Relaxed structures: ScPtPd2

One point defect at a time was put into ScPtPd2: Pd-on-Sc antisite; Pt-on-Pd antisite. The perfect cell has 32 atoms. Its lattice was held, and the atoms relaxed.

A neutral Pd-on-Sc antisite in ScPtPd2 (P4/mmm), 32-atom cell, relaxed in r2SCAN:
{"group": "I4/mmm", "cell": {"a": 7.968, "c": 15.834}, "sites": [["Pd", "2a", 0, 0, 0], ["Pd", "16n", 0, 0.2489, 0.1243], ["Pd", "16n", 0, 0.2497, 0.375], ["Pt", "8f", 0.25, 0.25, 0.25], ["Pt", "8h", 0.2487, 0.2487, 0], ["Sc", "2b", 0, 0, 0.5], ["Sc", "4c", 0, 0.5, 0], ["Sc", "4d", 0, 0.5, 0.25], ["Sc", "4e", 0, 0, 0.2495]]}

A neutral Pd-on-Sc antisite in ScPtPd2 (P4/mmm), 32-atom cell, relaxed in PBEsol:
{"group": "I4/mmm", "cell": {"a": 7.913, "c": 15.691}, "sites": [["Pd", "2a", 0, 0, 0], ["Pd", "16n", 0, 0.2486, 0.1243], ["Pd", "16n", 0, 0.2499, 0.3752], ["Pt", "8f", 0.25, 0.25, 0.25], ["Pt", "8h", 0.2482, 0.2482, 0], ["Sc", "2b", 0, 0, 0.5], ["Sc", "4c", 0, 0.5, 0], ["Sc", "4d", 0, 0.5, 0.25], ["Sc", "4e", 0, 0, 0.2499]]}

A neutral Pt-on-Pd antisite in ScPtPd2 (P4/mmm), 32-atom cell, relaxed in r2SCAN:
{"group": "Immm", "cell": {"a": 7.968, "b": 7.968, "c": 15.834}, "sites": [["Pd", "2a", 0, 0, 0], ["Pd", "2b", 0, 0.5, 0.5], ["Pd", "2c", 0, 0, 0.5], ["Pd", "4i", 0, 0, 0.251], ["Pd", "4j", 0, 0.5, 0.2501], ["Pd", "8k", 0.25, 0.25, 0.25], ["Pd", "8n", 0.2495, 0.2507, 0.5], ["Pt", "2d", 0, 0.5, 0], ["Pt", "8m", 0.2496, 0.5, 0.1249], ["Pt", "8m", 0.2498, 0, 0.1252], ["Sc", "8l", 0, 0.2499, 0.1249], ["Sc", "8l", 0, 0.2503, 0.375]]}

A neutral Pt-on-Pd antisite in ScPtPd2 (P4/mmm), 32-atom cell, relaxed in PBEsol:
{"group": "Immm", "cell": {"a": 7.913, "b": 7.913, "c": 15.691}, "sites": [["Pd", "2b", 0, 0.5, 0.5], ["Pd", "2c", 0, 0, 0.5], ["Pd", "2d", 0, 0.5, 0], ["Pd", "4i", 0, 0, 0.2502], ["Pd", "4j", 0, 0.5, 0.2508], ["Pd", "8k", 0.25, 0.25, 0.25], ["Pd", "8n", 0.2498, 0.2494, 0.5], ["Pt", "2a", 0, 0, 0], ["Pt", "8m", 0.2496, 0, 0.125], ["Pt", "8m", 0.2499, 0.5, 0.1252], ["Sc", "8l", 0, 0.2498, 0.375], ["Sc", "8l", 0, 0.2502, 0.125]]}
